Relaxed surfaces of Cu2ZnGeTeS3 (P1)

Miller indices refer to the conventional cell with roughly a = 5.4 Å, b = 5.4 Å, c = 6.7 Å, alpha = 65.9°, beta = 65.9°, gamma = 90.0°. A slab's termination, or an adsorbate's site, needn't be the most stable one. Unless it was free, the lattice is the bulk crystal's, which may come from another functional.

A (100) slab (12 Cu, 6 Ge, 18 S, 6 Te and 6 Zn atoms), relaxed in r2SCAN+rVV10 with the first 22 atoms held:
48
Lattice="6.6287 0 0 2.1603 9.9718 0 0 0 28.9356" pbc="T T F"
S 1.122 4.843 11.401
S 5.517 9.829 11.401
Cu 4.256 1.901 12.022
Cu 2.022 6.887 12.022
Te 6.684 1.353 12.583
Te 4.449 6.339 12.583
Zn 1.224 3.522 13.349
Zn 5.618 8.508 13.349
S 3.388 2.866 13.936
S 7.783 7.852 13.936
Ge 4.495 4.763 14.589
Ge 2.261 9.749 14.589
S 6.633 4.314 15.174
S 4.399 9.3 15.174
Cu 3.489 1.209 15.51
Cu 7.883 6.195 15.51
S 5.587 0.79 16.292
S 3.352 5.776 16.292
Cu 6.486 2.834 16.914
Cu 4.252 7.82 16.914
Te 2.285 2.286 17.475
Te 6.68 7.271 17.475
Te 2.358 5.062 7.418
Te 4.511 0.263 7.475
Cu 6.848 5.889 8.134
Zn 3.065 7.07 8.821
Zn 5.6 2.037 8.936
S 1.232 1.858 8.982
S 5.362 7.018 9.12
Ge 6.571 8.923 9.633
Ge 2.226 3.724 9.717
S 4.406 3.393 10.304
S 2.073 8.394 10.311
Cu 1.251 0.277 10.626
Cu 5.682 5.279 10.618
Zn 3.392 4.466 18.327
Zn 7.772 9.448 18.359
S 5.574 3.81 18.761
S 3.352 8.781 18.777
Ge 2.353 0.669 19.496
Ge 6.586 5.74 19.552
Cu 5.891 2.026 20.041
S 2.178 5.401 20.105
Cu 3.747 7.05 20.096
S 4.461 0.308 20.169
Cu 1.774 3.431 20.834
S 1.131 1.435 21.197
S 5.523 6.463 21.255

A (011) slab (6 Cu, 3 Ge, 9 S, 3 Te and 3 Zn atoms), relaxed in r2SCAN+rVV10 with the first 8 atoms held:
24
Lattice="5.4565 0 0 -2.6485 6.0956 0 0 0 28.0499" pbc="T T F"
S 1.401 0.736 11.991
Zn 2.964 2.422 12.508
Te 1.429 4.373 13.214
Ge 0.168 0.205 13.843
S 4.262 1.963 14.395
Cu -0.025 3.754 15.207
S -1.159 5.7 15.577
Cu 2.736 1.463 16.059
S -1.36 4.389 7.28
Te 1.301 1.979 8.048
Zn -0.099 5.899 8.338
Ge 2.862 3.771 8.954
S 1.623 5.562 9.734
Cu 0.077 1.331 10.196
S -1.254 3.138 10.713
Cu -0.049 5.015 11.208
S 1.463 3.227 16.824
Zn 2.99 4.923 17.307
Te 4.151 0.808 18.114
Ge 0.297 2.738 18.733
S -1.094 4.519 19.22
Cu 2.289 0.5 19.731
Cu 2.859 3.33 20.16
S 1.19 2.147 20.729

A (010) slab (12 Cu, 6 Ge, 18 S, 6 Te and 6 Zn atoms), relaxed in r2SCAN+rVV10 with the first 22 atoms held:
48
Lattice="6.6287 0 0 -2.1686 9.9601 0 0 0 28.9529" pbc="T T F"
S 5.462 4.799 11.439
S 1.063 9.779 11.439
Cu 2.364 1.88 12.028
Cu 4.594 6.86 12.028
Te -0.063 1.431 12.672
Te 2.167 6.411 12.672
Cu 5.362 3.563 13.361
Cu 0.963 8.543 13.361
S 3.264 2.873 13.919
S -1.135 7.853 13.919
Ge 2.121 4.737 14.595
Ge 4.351 9.717 14.595
S -0.017 4.246 15.145
S 2.213 9.226 15.145
Zn 3.162 1.207 15.581
Zn -1.236 6.187 15.581
S 0.998 0.753 16.336
S 3.228 5.733 16.336
Cu 0.13 2.814 16.925
Cu 2.36 7.794 16.925
Te 4.331 2.366 17.569
Te -0.068 7.346 17.569
Te 4.135 5.052 7.409
Te 2.119 0.269 7.493
Cu -0.476 6.178 8.068
Cu 3.494 7.008 8.84
Cu 1.032 2.022 8.937
S 5.462 1.889 8.998
S 1.204 6.984 9.111
Ge 4.388 3.75 9.643
Ge 0.001 8.914 9.591
S 2.235 3.31 10.275
S 4.511 8.315 10.287
Zn 5.374 0.273 10.637
Zn 0.983 5.225 10.671
Cu 3.235 4.542 18.332
Cu -1.159 9.547 18.331
S 1.085 3.836 18.76
S 3.311 8.817 18.765
Ge 4.225 0.65 19.458
Ge -0.029 5.711 19.518
Zn 0.74 1.944 19.96
S 4.413 5.39 20.128
Zn 2.8 7.066 20.078
S 2.164 0.197 20.211
Cu 4.666 3.404 20.826
S 5.457 1.462 21.196
S 1.037 6.455 21.276

A (101) slab (12 Cu, 6 Ge, 18 S, 6 Te and 6 Zn atoms), relaxed in r2SCAN+rVV10 with the first 20 atoms held:
48
Lattice="6.6444 0 0 2.2862 10.0205 0 0 0 28.8297" pbc="T T F"
S 5.385 3.856 11.543
S 3.206 8.866 11.543
Cu 4.215 1.939 11.987
Cu 2.036 6.95 11.987
S 2.096 2.365 12.808
S 6.561 7.375 12.808
Cu 1.236 0.297 13.277
Cu 5.701 5.308 13.277
Te 5.486 0.864 13.919
Te 3.307 5.874 13.919
Ge 2.081 3.753 14.631
Ge 6.547 8.763 14.631
S 6.573 4.334 15.142
S 4.394 9.344 15.142
Zn 5.391 2.461 15.945
Zn 3.212 7.471 15.945
S 3.129 2.809 16.399
S 7.595 7.819 16.399
Cu 1.959 0.892 16.843
Cu 6.424 5.902 16.843
S 3.975 3.658 7.904
S 2.02 8.392 7.985
Cu 5.913 2.845 8.076
Te 5.404 6.952 8.798
Te 1.188 1.707 8.932
Cu 3.749 1.774 9.015
Cu 7.845 6.699 9.13
Ge 8.769 9.662 9.694
Ge 4.277 4.891 9.773
S 4.396 0.278 10.443
S 2.132 5.277 10.462
Zn 5.413 8.38 10.943
Zn 0.937 3.347 10.967
S 6.488 1.287 17.667
S 4.299 6.326 17.677
Cu 3.449 4.279 18.121
Cu 7.94 9.244 18.146
Te 7.664 4.75 18.789
Te 5.512 9.788 18.781
Ge 6.458 2.578 19.536
Ge 4.168 7.712 19.483
S 4.275 3.144 19.961
S 2.133 8.382 20.095
Zn 7.273 6.711 20.323
Zn 2.653 1.55 20.457
Cu 4.653 5.01 20.885
S 0.685 1.858 21.414
S 5.25 6.986 21.373
